Relaxed surfaces of MgCuGaSn3As6 (P-42m)

Miller indices refer to the conventional cell with roughly a = 5.9 Å, c = 17.4 Å. A slab's termination, or an adsorbate's site, needn't be the most stable one. Unless it was free, the lattice is the bulk crystal's, which may come from another functional.

A (001) slab (12 As, 2 Cu, 2 Ga, 2 Mg and 6 Sn atoms), relaxed in RPBE with the first 18 atoms held:
24
Lattice="6.0375 0 0 0 6.0375 0 0 0 31.1494" pbc="T T F"
Ga 4.017 4.017 6.026
Cu 5.829 5.829 6.663
As 4.437 1.595 7.154
As 1.595 4.437 7.154
Sn 2.999 0.014 8.844
Sn 0.014 2.999 8.844
As 1.504 1.504 10.47
As 4.534 4.534 10.47
Mg 0 0 12.025
Mg 3.019 3.019 12.025
As 4.534 1.504 13.58
As 1.504 4.534 13.58
Sn 3.019 0 15.191
Sn 0 3.019 15.191
As 1.461 1.461 16.852
As 4.576 4.576 16.852
Cu 0 0 18.128
Ga 3.019 3.019 18.139
As 4.531 1.504 19.411
As 1.504 4.531 19.411
Sn 6.036 3.017 21.088
Sn 3.017 6.036 21.088
As 0.89 0.89 22.681
As 5.144 5.144 22.68

A (001) slab with H added as an adsorbate (12 As, 2 Cu, 2 Ga, 1 H, 2 Mg and 6 Sn atoms), relaxed in RPBE with the first 18 atoms held:
25
Lattice="6.0375 0 0 0 6.0375 0 0 0 31.1494" pbc="T T F"
Ga 4.017 4.017 6.026
Cu 5.829 5.829 6.663
As 4.437 1.595 7.154
As 1.595 4.437 7.154
Sn 2.999 0.014 8.844
Sn 0.014 2.999 8.844
As 1.504 1.504 10.47
As 4.534 4.534 10.47
Mg 0 0 12.025
Mg 3.019 3.019 12.025
As 4.534 1.504 13.58
As 1.504 4.534 13.58
Sn 3.019 0 15.191
Sn 0 3.019 15.191
As 1.461 1.461 16.852
As 4.576 4.576 16.852
Cu 0 0 18.128
Ga 3.019 3.019 18.139
As 4.495 1.456 19.43
As 1.456 4.495 19.43
Sn 2.901 0.043 21.104
Sn 0.043 2.901 21.104
As 5.317 5.317 22.386
As 1.052 1.052 22.848
H 4.962 4.962 23.843

A (001) slab with H added as an adsorbate (12 As, 2 Cu, 2 Ga, 1 H, 2 Mg and 6 Sn atoms), relaxed in RPBE with the first 18 atoms held:
25
Lattice="6.0375 0 0 0 6.0375 0 0 0 31.1494" pbc="T T F"
As 0.895 0.895 5.946
As 5.144 5.144 5.947
Sn 3.019 0 7.545
Sn 0 3.019 7.545
As 4.584 1.454 9.226
As 1.454 4.584 9.226
Cu 0 0 10.522
Ga 3.019 3.019 10.51
As 1.461 1.461 11.797
As 4.576 4.576 11.797
Sn 3.019 0 13.458
Sn 0 3.019 13.458
As 4.534 1.504 15.07
As 1.504 4.534 15.07
Mg 0 0 16.625
Mg 3.019 3.019 16.625
As 1.504 1.504 18.18
As 4.534 4.534 18.18
Sn 2.968 0.002 19.794
Sn 0.002 2.968 19.794
As 4.464 1.539 21.484
As 1.539 4.464 21.484
Cu 5.594 5.594 22.037
Ga 3.756 3.756 22.582
H 3.637 3.637 24.163

A (001) slab with H added as an adsorbate (12 As, 2 Cu, 2 Ga, 1 H, 2 Mg and 6 Sn atoms), relaxed in RPBE with the first 18 atoms held:
25
Lattice="6.0375 0 0 0 6.0375 0 0 0 31.1494" pbc="T T F"
As 0.895 0.895 5.946
As 5.144 5.144 5.947
Sn 3.019 0 7.545
Sn 0 3.019 7.545
As 4.584 1.454 9.226
As 1.454 4.584 9.226
Cu 0 0 10.522
Ga 3.019 3.019 10.51
As 1.461 1.461 11.797
As 4.576 4.576 11.797
Sn 3.019 0 13.458
Sn 0 3.019 13.458
As 4.534 1.504 15.07
As 1.504 4.534 15.07
Mg 0 0 16.625
Mg 3.019 3.019 16.625
As 1.504 1.504 18.18
As 4.534 4.534 18.18
Sn 3.024 0.029 19.784
Sn 0.029 3.024 19.784
As 4.624 1.419 21.483
As 1.419 4.624 21.483
Ga 3.638 3.638 22.092
Cu 5.369 5.369 22.456
H 4.427 4.427 23.478

A (001) slab with OH added as an adsorbate (12 As, 2 Cu, 2 Ga, 1 H, 2 Mg, 1 O and 6 Sn atoms), relaxed in RPBE with the first 18 atoms held:
26
Lattice="6.0375 0 0 0 6.0375 0 0 0 31.1494" pbc="T T F"
As 0.895 0.895 5.946
As 5.144 5.144 5.947
Sn 3.019 0 7.545
Sn 0 3.019 7.545
As 4.584 1.454 9.226
As 1.454 4.584 9.226
Cu 0 0 10.522
Ga 3.019 3.019 10.51
As 1.461 1.461 11.797
As 4.576 4.576 11.797
Sn 3.019 0 13.458
Sn 0 3.019 13.458
As 4.534 1.504 15.07
As 1.504 4.534 15.07
Mg 0 0 16.625
Mg 3.019 3.019 16.625
As 1.504 1.504 18.18
As 4.534 4.534 18.18
Sn 2.981 0.016 19.799
Sn 0.017 2.983 19.797
As 4.498 1.528 21.484
As 1.544 4.482 21.489
Cu 5.609 5.595 22.073
Ga 3.781 3.743 22.586
O 3.681 3.44 24.399
H 3.219 4.152 24.872

A (001) slab with OH added as an adsorbate (12 As, 2 Cu, 2 Ga, 1 H, 2 Mg, 1 O and 6 Sn atoms), relaxed in RPBE with the first 18 atoms held:
26
Lattice="6.0375 0 0 0 6.0375 0 0 0 31.1494" pbc="T T F"
As 0.895 0.895 5.946
As 5.144 5.144 5.947
Sn 3.019 0 7.545
Sn 0 3.019 7.545
As 4.584 1.454 9.226
As 1.454 4.584 9.226
Cu 0 0 10.522
Ga 3.019 3.019 10.51
As 1.461 1.461 11.797
As 4.576 4.576 11.797
Sn 3.019 0 13.458
Sn 0 3.019 13.458
As 4.534 1.504 15.07
As 1.504 4.534 15.07
Mg 0 0 16.625
Mg 3.019 3.019 16.625
As 1.504 1.504 18.18
As 4.534 4.534 18.18
Sn 3.019 0.029 19.798
Sn 0.021 3.015 19.784
As 4.614 1.443 21.491
As 1.446 4.574 21.475
Cu 5.563 5.528 22.412
Ga 3.118 3.102 22.663
O 4.32 4.38 23.575
H 3.764 4.994 24.086

A (001) slab (12 As, 2 Cu, 2 Ga, 2 Mg and 6 Sn atoms), relaxed in RPBE with the first 18 atoms held:
24
Lattice="6.0375 0 0 0 6.0375 0 0 0 31.1494" pbc="T T F"
As 0.895 0.895 5.946
As 5.144 5.144 5.947
Sn 3.019 0 7.545
Sn 0 3.019 7.545
As 4.584 1.454 9.226
As 1.454 4.584 9.226
Cu 0 0 10.522
Ga 3.019 3.019 10.51
As 1.461 1.461 11.797
As 4.576 4.576 11.797
Sn 3.019 0 13.458
Sn 0 3.019 13.458
As 4.534 1.504 15.07
As 1.504 4.534 15.07
Mg 0 0 16.625
Mg 3.019 3.019 16.625
As 1.504 1.504 18.18
As 4.534 4.534 18.18
Sn 2.999 0.014 19.805
Sn 0.014 2.999 19.805
As 4.438 1.594 21.495
As 1.593 4.437 21.495
Cu 5.825 5.825 21.99
Ga 4.014 4.014 22.62

A (113) slab (36 As, 6 Cu, 6 Ga, 6 Mg and 18 Sn atoms), relaxed in RPBE with the first 24 atoms held:
72
Lattice="8.5383 0 0 4.2691 22.1842 0 0 0 22.4765" pbc="T T F"
As 4.269 7.191 10.646
As 4.269 22.11 10.724
As 8.538 7.112 10.757
As 2.143 11.056 10.848
As 6.396 11.056 10.848
As 4.269 14.823 10.907
As 8.538 14.832 10.894
As 8.538 22.019 10.853
As 2.056 3.819 10.96
As 6.483 3.819 10.96
As 6.472 18.732 11.047
As 10.605 18.732 11.047
Sn 2.135 1.233 11.745
Sn 6.404 1.233 11.745
Ga 4.269 4.868 11.701
Cu 8.538 4.878 11.708
Sn 2.135 8.508 11.66
Sn 6.404 8.508 11.66
Mg 4.269 12.326 11.745
Mg 8.538 12.326 11.745
Sn 6.404 16.143 11.831
Sn 10.673 16.143 11.831
Ga 4.269 19.783 11.79
Cu 8.538 19.773 11.783
As 4.269 9.609 7.137
As 8.538 9.731 7.062
As 8.538 17.576 7.142
As 8.538 2.428 7.202
As 4.269 2.527 7.165
As 4.269 17.575 7.158
As 6.397 13.548 7.522
As 10.68 13.548 7.522
As 2.188 6.369 7.584
As 6.35 6.369 7.584
As 6.346 21.369 7.704
As 10.731 21.369 7.704
Sn 2.159 10.976 8.149
Sn 6.379 10.976 8.149
Sn 2.104 3.749 8.243
Sn 6.434 3.749 8.243
Cu 4.269 7.388 8.242
Ga 8.538 7.465 8.185
Mg 4.269 15.048 8.189
Mg 8.538 15.052 8.178
Ga 4.269 0.25 8.285
Cu 8.538 0.213 8.331
Sn 6.406 18.717 8.294
Sn 10.671 18.717 8.294
As 8.538 4.935 14.136
As 4.269 4.815 14.211
As 8.538 19.91 14.222
As 2.156 8.468 14.345
As 6.382 8.468 14.345
As 4.269 19.762 14.294
As 8.538 12.454 14.438
As 2.188 1.279 14.457
As 6.35 1.279 14.457
As 4.269 12.559 14.461
Cu 4.269 2.474 14.574
Ga 8.538 2.498 14.562
Mg 8.538 9.87 14.624
Mg 4.269 9.952 14.629
As 6.352 16.262 14.563
As 10.725 16.262 14.563
Ga 8.538 17.456 14.648
Cu 4.269 17.415 14.691
Sn 2.162 5.987 15.494
Sn 6.376 5.987 15.494
Sn 6.445 13.668 15.639
Sn 10.631 13.668 15.639
Sn 6.364 20.911 15.593
Sn 10.713 20.911 15.593

A (113) slab with H added as an adsorbate (36 As, 6 Cu, 6 Ga, 1 H, 6 Mg and 18 Sn atoms), relaxed in RPBE with the first 48 atoms held:
73
Lattice="8.5383 0 0 4.2691 22.1842 0 0 0 22.4765" pbc="T T F"
Sn 6.445 13.668 5.588
Sn 10.631 13.668 5.588
Sn 6.364 20.911 5.634
Sn 10.713 20.911 5.634
Sn 2.162 5.987 5.732
Sn 6.376 5.987 5.732
Cu 4.269 17.415 6.536
Mg 8.538 9.87 6.602
Mg 4.269 9.952 6.597
Ga 8.538 17.456 6.579
Cu 4.269 2.474 6.652
Ga 8.538 2.498 6.665
As 6.352 16.262 6.664
As 10.725 16.262 6.664
As 2.188 1.279 6.769
As 6.35 1.279 6.769
As 8.538 12.454 6.788
As 4.269 12.559 6.765
As 2.156 8.468 6.882
As 6.382 8.468 6.882
As 4.269 19.762 6.932
As 4.269 4.815 7.016
As 8.538 19.91 7.004
As 8.538 4.935 7.09
Sn 6.404 16.143 9.396
Sn 10.673 16.143 9.396
Ga 4.269 19.783 9.437
Cu 8.538 19.773 9.443
Sn 2.135 1.233 9.481
Sn 6.404 1.233 9.481
Ga 4.269 4.868 9.525
Cu 8.538 4.878 9.519
Mg 4.269 12.326 9.481
Mg 8.538 12.326 9.481
Sn 2.135 8.508 9.566
Sn 6.404 8.508 9.566
As 6.472 18.732 10.18
As 10.605 18.732 10.18
As 2.056 3.819 10.267
As 6.483 3.819 10.267
As 4.269 14.823 10.32
As 8.538 14.832 10.333
As 2.143 11.056 10.379
As 6.396 11.056 10.379
As 8.538 22.019 10.374
As 8.538 7.112 10.469
As 4.269 22.11 10.502
As 4.269 7.191 10.581
Ga 4.266 0.234 12.933
Cu 8.531 0.204 12.898
Sn 6.402 18.67 12.931
Sn 10.668 18.726 12.938
Sn 6.42 3.727 12.984
Sn 2.096 3.755 12.986
Cu 4.25 7.398 12.985
Ga 8.538 7.452 13.032
Mg 4.126 14.997 13.031
Mg 8.672 14.999 13.039
Sn 6.35 10.895 13.059
Sn 2.125 11.025 13.089
As 6.339 21.334 13.497
As 6.334 6.352 13.612
As 10.723 21.361 13.567
As 2.172 6.357 13.708
As 6.389 13.531 13.686
As 8.531 2.416 14.022
As 10.676 13.489 14.046
As 4.252 2.507 14.059
As 4.214 9.599 14.1
As 4.252 17.535 14.054
As 8.549 17.535 14.069
As 8.522 9.712 14.165
H 6.38 13.367 15.207

A (113) slab with H added as an adsorbate (36 As, 6 Cu, 6 Ga, 1 H, 6 Mg and 18 Sn atoms), relaxed in RPBE with the first 48 atoms held:
73
Lattice="8.5383 0 0 4.2691 22.1842 0 0 0 22.4765" pbc="T T F"
Sn 6.445 13.668 5.588
Sn 10.631 13.668 5.588
Sn 6.364 20.911 5.634
Sn 10.713 20.911 5.634
Sn 2.162 5.987 5.732
Sn 6.376 5.987 5.732
Cu 4.269 17.415 6.536
Mg 8.538 9.87 6.602
Mg 4.269 9.952 6.597
Ga 8.538 17.456 6.579
Cu 4.269 2.474 6.652
Ga 8.538 2.498 6.665
As 6.352 16.262 6.664
As 10.725 16.262 6.664
As 2.188 1.279 6.769
As 6.35 1.279 6.769
As 8.538 12.454 6.788
As 4.269 12.559 6.765
As 2.156 8.468 6.882
As 6.382 8.468 6.882
As 4.269 19.762 6.932
As 4.269 4.815 7.016
As 8.538 19.91 7.004
As 8.538 4.935 7.09
Sn 6.404 16.143 9.396
Sn 10.673 16.143 9.396
Ga 4.269 19.783 9.437
Cu 8.538 19.773 9.443
Sn 2.135 1.233 9.481
Sn 6.404 1.233 9.481
Ga 4.269 4.868 9.525
Cu 8.538 4.878 9.519
Mg 4.269 12.326 9.481
Mg 8.538 12.326 9.481
Sn 2.135 8.508 9.566
Sn 6.404 8.508 9.566
As 6.472 18.732 10.18
As 10.605 18.732 10.18
As 2.056 3.819 10.267
As 6.483 3.819 10.267
As 4.269 14.823 10.32
As 8.538 14.832 10.333
As 2.143 11.056 10.379
As 6.396 11.056 10.379
As 8.538 22.019 10.374
As 8.538 7.112 10.469
As 4.269 22.11 10.502
As 4.269 7.191 10.581
H 10.665 13.736 12.123
Ga 4.261 0.234 12.933
Cu 8.527 0.201 12.897
Sn 6.405 18.721 12.934
Sn 10.67 18.684 12.931
Sn 2.102 3.729 12.984
Sn 6.428 3.745 12.984
Cu 4.265 7.373 12.988
Ga 8.518 7.44 13.033
Sn 2.18 10.872 13.064
Sn 6.403 11.027 13.085
Mg 4.443 14.992 13.053
Mg 8.37 15 13.057
As 10.723 21.338 13.517
As 2.182 6.346 13.64
As 6.339 21.359 13.553
As 6.345 6.345 13.699
As 10.683 13.53 13.663
As 8.532 2.413 14.023
As 4.281 17.537 14.047
As 4.269 2.505 14.061
As 4.32 9.585 14.095
As 6.405 13.471 14.089
As 8.526 17.54 14.067
As 8.538 9.701 14.162

A (113) slab with OH added as an adsorbate (36 As, 6 Cu, 6 Ga, 1 H, 6 Mg, 1 O and 18 Sn atoms), relaxed in RPBE with the first 48 atoms held:
74
Lattice="8.5383 0 0 4.2691 22.1842 0 0 0 22.4765" pbc="T T F"
As 8.538 9.731 5.812
As 4.269 2.527 5.915
As 4.269 9.609 5.887
As 4.269 17.575 5.908
As 8.538 17.576 5.892
As 8.538 2.428 5.952
As 2.188 6.369 6.334
As 6.35 6.369 6.334
As 6.397 13.548 6.272
As 10.68 13.548 6.272
As 6.346 21.369 6.454
As 10.731 21.369 6.454
Ga 8.538 7.465 6.935
Sn 2.159 10.976 6.899
Sn 6.379 10.976 6.899
Mg 4.269 15.048 6.939
Mg 8.538 15.052 6.928
Ga 4.269 0.25 7.035
Sn 2.104 3.749 6.993
Sn 6.434 3.749 6.993
Cu 4.269 7.388 6.992
Sn 6.406 18.717 7.044
Sn 10.671 18.717 7.044
Cu 8.538 0.213 7.081
As 4.269 7.191 9.396
As 8.538 7.112 9.507
As 4.269 22.11 9.474
As 2.143 11.056 9.598
As 6.396 11.056 9.598
As 8.538 14.832 9.644
As 8.538 22.019 9.603
As 2.056 3.819 9.71
As 6.483 3.819 9.71
As 4.269 14.823 9.657
As 6.472 18.732 9.797
As 10.605 18.732 9.797
Sn 2.135 8.508 10.41
Sn 6.404 8.508 10.41
Sn 2.135 1.233 10.495
Sn 6.404 1.233 10.495
Ga 4.269 4.868 10.451
Cu 8.538 4.878 10.458
Mg 4.269 12.326 10.495
Mg 8.538 12.326 10.495
Ga 4.269 19.783 10.54
Cu 8.538 19.773 10.533
Sn 6.404 16.143 10.581
Sn 10.673 16.143 10.581
As 8.539 4.944 12.885
As 4.265 4.82 12.96
As 4.275 19.767 13.05
As 8.52 19.903 12.977
As 6.389 8.447 13.099
As 2.161 8.472 13.099
As 2.186 1.287 13.208
As 6.352 1.289 13.208
As 8.696 12.41 13.184
As 4.176 12.51 13.206
Cu 4.269 2.48 13.322
Ga 8.541 2.509 13.313
As 10.726 16.231 13.299
As 6.35 16.276 13.313
Ga 8.571 17.448 13.404
Mg 8.529 9.84 13.464
Mg 4.292 9.92 13.453
Cu 4.242 17.428 13.456
Sn 6.482 13.609 13.951
Sn 2.162 5.991 14.255
Sn 6.376 5.973 14.26
Sn 10.711 20.916 14.324
Sn 6.356 20.925 14.354
Sn 10.65 13.729 14.597
O 6.656 13.637 15.982
H 5.87 14.04 16.387

A (113) slab with OH added as an adsorbate (36 As, 6 Cu, 6 Ga, 1 H, 6 Mg, 1 O and 18 Sn atoms), relaxed in RPBE with the first 48 atoms held:
74
Lattice="8.5383 0 0 4.2691 22.1842 0 0 0 22.4765" pbc="T T F"
As 8.538 9.731 5.812
As 4.269 2.527 5.915
As 4.269 9.609 5.887
As 4.269 17.575 5.908
As 8.538 17.576 5.892
As 8.538 2.428 5.952
As 2.188 6.369 6.334
As 6.35 6.369 6.334
As 6.397 13.548 6.272
As 10.68 13.548 6.272
As 6.346 21.369 6.454
As 10.731 21.369 6.454
Ga 8.538 7.465 6.935
Sn 2.159 10.976 6.899
Sn 6.379 10.976 6.899
Mg 4.269 15.048 6.939
Mg 8.538 15.052 6.928
Ga 4.269 0.25 7.035
Sn 2.104 3.749 6.993
Sn 6.434 3.749 6.993
Cu 4.269 7.388 6.992
Sn 6.406 18.717 7.044
Sn 10.671 18.717 7.044
Cu 8.538 0.213 7.081
As 4.269 7.191 9.396
As 8.538 7.112 9.507
As 4.269 22.11 9.474
As 2.143 11.056 9.598
As 6.396 11.056 9.598
As 8.538 14.832 9.644
As 8.538 22.019 9.603
As 2.056 3.819 9.71
As 6.483 3.819 9.71
As 4.269 14.823 9.657
As 6.472 18.732 9.797
As 10.605 18.732 9.797
Sn 2.135 8.508 10.41
Sn 6.404 8.508 10.41
Sn 2.135 1.233 10.495
Sn 6.404 1.233 10.495
Ga 4.269 4.868 10.451
Cu 8.538 4.878 10.458
Mg 4.269 12.326 10.495
Mg 8.538 12.326 10.495
Ga 4.269 19.783 10.54
Cu 8.538 19.773 10.533
Sn 6.404 16.143 10.581
Sn 10.673 16.143 10.581
Sn 1.821 5.568 12.843
As 7.939 4.656 12.937
As 4.3 4.658 12.963
As 2.077 8.137 12.956
As 8.449 19.813 12.976
As 4.262 19.7 13.05
As 6.238 1.078 13.233
As 2.11 1.207 13.225
As 8.643 12.315 13.224
Cu 4.213 2.335 13.344
As 6.333 8.722 13.251
As 4.097 12.391 13.25
As 10.682 16.192 13.298
Ga 8.399 2.26 13.402
As 6.286 16.22 13.372
Ga 8.522 17.377 13.42
Cu 4.195 17.379 13.465
Sn 6.399 13.531 13.707
Mg 3.815 9.821 14.06
Mg 8.882 9.784 14.05
Sn 10.654 20.738 14.35
Sn 6.113 6.293 14.409
Sn 6.31 20.855 14.394
Sn 10.592 13.753 14.568
O 2.083 10.06 15.178
H 2.078 10.76 15.852

A (113) slab with OH added as an adsorbate (36 As, 6 Cu, 6 Ga, 1 H, 6 Mg, 1 O and 18 Sn atoms), relaxed in RPBE with the first 48 atoms held:
74
Lattice="8.5383 0 0 4.2691 22.1842 0 0 0 22.4765" pbc="T T F"
Sn 6.445 13.668 5.588
Sn 10.631 13.668 5.588
Sn 6.364 20.911 5.634
Sn 10.713 20.911 5.634
Sn 2.162 5.987 5.732
Sn 6.376 5.987 5.732
Cu 4.269 17.415 6.536
Mg 8.538 9.87 6.602
Mg 4.269 9.952 6.597
Ga 8.538 17.456 6.579
Cu 4.269 2.474 6.652
Ga 8.538 2.498 6.665
As 6.352 16.262 6.664
As 10.725 16.262 6.664
As 2.188 1.279 6.769
As 6.35 1.279 6.769
As 8.538 12.454 6.788
As 4.269 12.559 6.765
As 2.156 8.468 6.882
As 6.382 8.468 6.882
As 4.269 19.762 6.932
As 4.269 4.815 7.016
As 8.538 19.91 7.004
As 8.538 4.935 7.09
Sn 6.404 16.143 9.396
Sn 10.673 16.143 9.396
Ga 4.269 19.783 9.437
Cu 8.538 19.773 9.443
Sn 2.135 1.233 9.481
Sn 6.404 1.233 9.481
Ga 4.269 4.868 9.525
Cu 8.538 4.878 9.519
Mg 4.269 12.326 9.481
Mg 8.538 12.326 9.481
Sn 2.135 8.508 9.566
Sn 6.404 8.508 9.566
As 6.472 18.732 10.18
As 10.605 18.732 10.18
As 2.056 3.819 10.267
As 6.483 3.819 10.267
As 4.269 14.823 10.32
As 8.538 14.832 10.333
As 2.143 11.056 10.379
As 6.396 11.056 10.379
As 8.538 22.019 10.374
As 8.538 7.112 10.469
As 4.269 22.11 10.502
As 4.269 7.191 10.581
Mg 7.993 15.709 12.797
Cu 8.537 0.216 12.894
Ga 4.25 0.279 12.914
Sn 10.67 18.831 12.916
Sn 6.343 18.916 12.941
Sn 2.17 3.727 12.987
Sn 6.508 3.677 12.987
Cu 4.352 6.988 12.975
Ga 8.619 7.307 13.03
Sn 6.42 10.615 12.989
Sn 2.211 10.799 13.028
Mg 4.522 15.157 13.018
O 6.427 14.695 13.371
As 10.72 21.448 13.536
As 6.471 6.224 13.749
H 6.529 13.783 13.693
As 6.349 21.499 13.712
As 2.222 6.268 13.814
As 4.244 17.658 14.039
As 8.629 2.377 14.074
As 4.324 2.506 14.07
As 4.267 9.414 14.126
As 8.596 9.603 14.181
As 3.025 13.07 14.218
As 8.512 17.853 14.168
As 4.916 11.781 15.024

A (113) slab (36 As, 6 Cu, 6 Ga, 6 Mg and 18 Sn atoms), relaxed in RPBE with the first 48 atoms held:
72
Lattice="8.5383 0 0 4.2691 22.1842 0 0 0 22.4765" pbc="T T F"
As 8.538 9.731 5.812
As 4.269 2.527 5.915
As 4.269 9.609 5.887
As 4.269 17.575 5.908
As 8.538 17.576 5.892
As 8.538 2.428 5.952
As 2.188 6.369 6.334
As 6.35 6.369 6.334
As 6.397 13.548 6.272
As 10.68 13.548 6.272
As 6.346 21.369 6.454
As 10.731 21.369 6.454
Ga 8.538 7.465 6.935
Sn 2.159 10.976 6.899
Sn 6.379 10.976 6.899
Mg 4.269 15.048 6.939
Mg 8.538 15.052 6.928
Ga 4.269 0.25 7.035
Sn 2.104 3.749 6.993
Sn 6.434 3.749 6.993
Cu 4.269 7.388 6.992
Sn 6.406 18.717 7.044
Sn 10.671 18.717 7.044
Cu 8.538 0.213 7.081
As 4.269 7.191 9.396
As 8.538 7.112 9.507
As 4.269 22.11 9.474
As 2.143 11.056 9.598
As 6.396 11.056 9.598
As 8.538 14.832 9.644
As 8.538 22.019 9.603
As 2.056 3.819 9.71
As 6.483 3.819 9.71
As 4.269 14.823 9.657
As 6.472 18.732 9.797
As 10.605 18.732 9.797
Sn 2.135 8.508 10.41
Sn 6.404 8.508 10.41
Sn 2.135 1.233 10.495
Sn 6.404 1.233 10.495
Ga 4.269 4.868 10.451
Cu 8.538 4.878 10.458
Mg 4.269 12.326 10.495
Mg 8.538 12.326 10.495
Ga 4.269 19.783 10.54
Cu 8.538 19.773 10.533
Sn 6.404 16.143 10.581
Sn 10.673 16.143 10.581
As 8.545 4.935 12.886
As 4.278 4.813 12.959
As 4.301 19.762 13.046
As 8.538 19.907 12.976
As 2.161 8.45 13.099
As 6.386 8.452 13.099
As 2.196 1.286 13.208
As 6.363 1.276 13.209
As 8.661 12.418 13.213
As 4.191 12.525 13.235
Cu 4.282 2.474 13.324
Ga 8.547 2.503 13.318
As 10.709 16.222 13.303
Mg 8.539 9.828 13.397
Mg 4.277 9.912 13.401
As 6.329 16.316 13.357
Ga 8.571 17.463 13.417
Cu 4.215 17.43 13.457
Sn 6.463 13.65 13.976
Sn 2.171 5.972 14.258
Sn 6.382 5.973 14.262
Sn 10.731 20.904 14.33
Sn 6.374 20.931 14.358
Sn 10.645 13.74 14.592

A (103) slab (24 As, 4 Cu, 4 Ga, 4 Mg and 12 Sn atoms), relaxed in RPBE with the first 24 atoms held:
48
Lattice="6.0375 0 0 0 25.6158 0 0 0 21.1465" pbc="T T F"
As 4.576 6.159 9.363
Sn 0 8.435 9.436
Sn 0 0.001 9.54
Cu 0 4.224 9.494
As 4.534 10.646 9.504
Mg 0 12.809 9.54
As 4.584 23.338 9.475
As 4.584 2.28 9.605
As 4.534 14.972 9.576
Sn 0 17.182 9.644
Cu 0 21.394 9.586
As 4.576 19.458 9.717
As 1.461 4.093 11.429
As 1.454 21.282 11.53
Ga 3.019 2.081 11.62
Sn 3.019 6.301 11.57
As 1.504 8.503 11.647
Mg 3.019 10.674 11.675
As 1.504 12.845 11.703
Ga 3.019 19.267 11.729
Sn 3.019 23.482 11.675
As 1.454 0.067 11.819
Sn 3.019 15.048 11.779
As 1.461 17.256 11.92
As 1.38 8.392 7.098
As 1.297 12.801 7.096
As 1.18 17.268 7.235
As 1.358 25.556 7.192
As 1.213 4.336 7.27
As 1.212 21.544 7.359
Sn 2.608 10.725 7.739
Sn 2.633 2.215 7.828
Ga 2.573 6.313 7.882
Mg 2.552 15.036 7.86
Sn 2.582 19.399 7.949
Ga 2.596 23.477 7.986
Sn 5.58 4.104 13.248
Cu 5.531 25.547 13.199
Cu 5.544 17.053 13.309
Sn 5.556 21.309 13.321
Mg 5.574 8.514 13.383
Sn 5.542 12.855 13.43
As 4.32 1.896 13.767
As 4.353 19.064 13.849
As 4.246 6.272 13.943
As 4.398 23.592 13.959
As 4.314 10.692 14.057
As 4.369 15.127 14.099

A (103) slab with H added as an adsorbate (24 As, 4 Cu, 4 Ga, 1 H, 4 Mg and 12 Sn atoms), relaxed in RPBE with the first 24 atoms held:
49
Lattice="6.0375 0 0 0 25.6158 0 0 0 21.1465" pbc="T T F"
As 4.314 10.692 5.84
As 4.369 15.127 5.798
As 4.398 23.592 5.938
As 4.246 6.272 5.953
As 4.353 19.064 6.047
As 4.32 1.896 6.13
Mg 5.574 8.514 6.514
Sn 5.542 12.855 6.467
Sn 5.58 4.104 6.648
Cu 5.544 17.053 6.588
Sn 5.556 21.309 6.575
Cu 5.531 25.547 6.697
As 1.461 17.256 7.976
As 1.454 0.067 8.078
Sn 3.019 15.048 8.118
As 1.504 8.503 8.25
Mg 3.019 10.674 8.222
As 1.504 12.845 8.194
Ga 3.019 19.267 8.168
Sn 3.019 23.482 8.222
Ga 3.019 2.081 8.276
Sn 3.019 6.301 8.326
As 1.454 21.282 8.366
As 1.461 4.093 8.467
Sn 5.965 17.171 10.249
As 4.536 19.493 10.209
As 4.584 2.32 10.298
Sn 5.953 25.594 10.324
As 4.513 14.939 10.386
As 4.594 23.255 10.442
As 4.62 6.149 10.526
Sn 0.026 8.506 10.511
As 4.496 10.645 10.462
Mg 0.084 12.741 10.479
Cu 0.147 21.322 10.488
Cu 0.133 4.193 10.56
Sn 2.497 19.463 11.935
Ga 2.603 23.515 11.912
Sn 2.574 2.233 12.015
Ga 2.602 6.31 12.009
Mg 2.606 15.262 12.15
As 1.802 12.782 12.528
As 1.084 17.361 12.678
As 1.255 21.61 12.693
As 1.324 25.562 12.652
As 1.274 4.346 12.752
As 1.384 8.312 12.807
Sn 3.235 10.441 12.875
H 0.86 12.735 13.734

A (103) slab with H added as an adsorbate (24 As, 4 Cu, 4 Ga, 1 H, 4 Mg and 12 Sn atoms), relaxed in RPBE with the first 24 atoms held:
49
Lattice="6.0375 0 0 0 25.6158 0 0 0 21.1465" pbc="T T F"
As 1.38 8.392 5.848
As 1.297 12.801 5.846
As 1.358 25.556 5.942
As 1.213 4.336 6.02
As 1.18 17.268 5.985
As 1.212 21.544 6.109
Sn 2.608 10.725 6.489
Sn 2.633 2.215 6.578
Ga 2.573 6.313 6.632
Mg 2.552 15.036 6.61
Sn 2.582 19.399 6.699
Ga 2.596 23.477 6.736
As 4.576 6.159 8.113
Cu 0 4.224 8.244
Sn 0 8.435 8.186
As 4.584 23.338 8.225
Sn 0 0.001 8.29
As 4.534 10.646 8.254
Mg 0 12.809 8.29
As 4.534 14.972 8.326
Cu 0 21.394 8.336
As 4.584 2.28 8.355
Sn 0 17.182 8.394
As 4.576 19.458 8.467
As 1.532 4.095 10.136
As 1.434 21.348 10.323
Sn 3.011 6.334 10.372
As 1.513 8.549 10.402
As 1.58 12.844 10.428
Ga 3.038 2.028 10.455
Ga 2.99 19.357 10.487
Sn 3.096 23.47 10.541
As 1.431 0.046 10.573
Mg 3.148 10.697 10.617
Sn 3.076 15.106 10.607
As 1.463 17.291 10.674
Sn 5.638 4.123 11.932
Cu 5.544 25.546 12.006
Cu 5.612 16.961 12.13
Mg 5.624 8.496 12.173
Sn 5.654 12.84 12.198
As 4.661 19.181 12.366
As 4.384 1.931 12.558
As 4.29 6.256 12.712
Sn 0.036 21.51 12.665
As 4.415 23.637 12.829
As 4.451 10.696 12.948
As 4.424 15.081 12.924
H 3.706 19.345 13.555
